Relaxed surfaces of Gd7Ti8O26 (P1)

Miller indices refer to the conventional cell with roughly a = 7.2 Å, b = 7.3 Å, c = 10.3 Å, alpha = 89.4°, beta = 88.6°, gamma = 89.8°. A slab's termination, or an adsorbate's site, needn't be the most stable one. Unless it was free, the lattice is the bulk crystal's, which may come from another functional.

A (1-12) slab (14 Gd, 52 O and 16 Ti atoms, net moment 16 μB), relaxed in r2SCAN+U with the first 26 atoms held:
82
Lattice="10.2357 0 0 0.3027 14.4052 0 0 0 23.386" pbc="T T F"
O 8.815 7.211 8.682
O 7.258 10.821 8.794
O 9.208 4.985 10.076
O 6.728 5.798 10.089
O 9.526 12.292 10.083
O 6.933 13.012 10.14
O 6.715 1.541 10.233
O 9.271 9.321 10.168
O 9.266 2.17 10.276
Gd 5.431 3.525 10.412
Ti 0.266 10.591 10.393
Ti 5.401 0.049 10.488
Gd 0.29 0.176 10.455
Ti 0.374 3.759 10.52
Ti 5.302 7.021 10.513
Gd 0.3 7.274 10.519
Gd 5.398 11.146 10.505
O 4.124 5.63 10.631
O 4.105 1.507 10.789
O 1.563 2.193 10.841
O 1.562 5.197 10.767
O 1.685 9.323 10.799
O 4.302 8.667 10.896
O 4.401 13.135 11.033
Ti 2.953 5.539 12.212
O 2.179 14.305 12.165
O 1.277 2.101 6.436
O 1.639 9.759 6.361
O 1.43 5.138 6.607
Gd 10.283 6.959 6.935
Gd 10.088 0.321 6.963
Ti 0.433 3.606 7.031
O 9.24 9.224 6.995
Ti 0.295 10.591 7.072
O 9.1 5.042 7.196
O 9.503 12.306 7.183
O 9.106 2.264 7.37
O 1.252 0.136 8.502
O 1.472 7.26 8.486
O 8.42 0.044 8.571
Gd 2.996 1.612 8.621
Gd 2.862 5.427 8.615
Gd 2.949 9.186 8.605
Ti 8.22 9.192 8.609
O 3.996 3.54 8.701
O 1.094 3.59 8.713
O 1.092 10.762 8.687
O 4.764 0.249 8.81
O 7.171 3.628 8.763
Ti 8.086 5.337 8.771
O 4.502 7.286 8.781
Ti 8.303 12.555 8.783
Ti 8.055 1.975 8.922
O 4.199 10.763 8.86
Ti 2.918 1.745 12.13
O 10.346 11.287 12.065
O 9.085 0.022 12.153
O 9.599 3.692 12.211
O 9.4 7.03 12.235
O 6.115 7.134 12.206
Ti 3.13 8.979 12.19
Gd 8.354 12.512 12.249
O 6.277 0.055 12.319
Gd 8.022 1.903 12.325
O 3.383 3.551 12.415
O 6.447 3.65 12.424
Gd 7.983 5.605 12.417
O 2.346 7.342 12.429
O 6.654 10.948 12.387
O 3.524 10.956 12.413
Ti 3.282 12.85 12.432
O 4.001 1.346 13.637
O 4.168 5.588 13.841
O 4.484 8.797 13.797
Ti 5.352 7.005 13.853
O 4.299 13.07 13.877
Ti 5.652 0.042 13.986
Gd 5.05 3.349 14.009
Gd 5.407 11.044 14.004
O 6.52 1.6 14.461
O 6.766 6.23 14.525
O 6.821 12.887 14.46
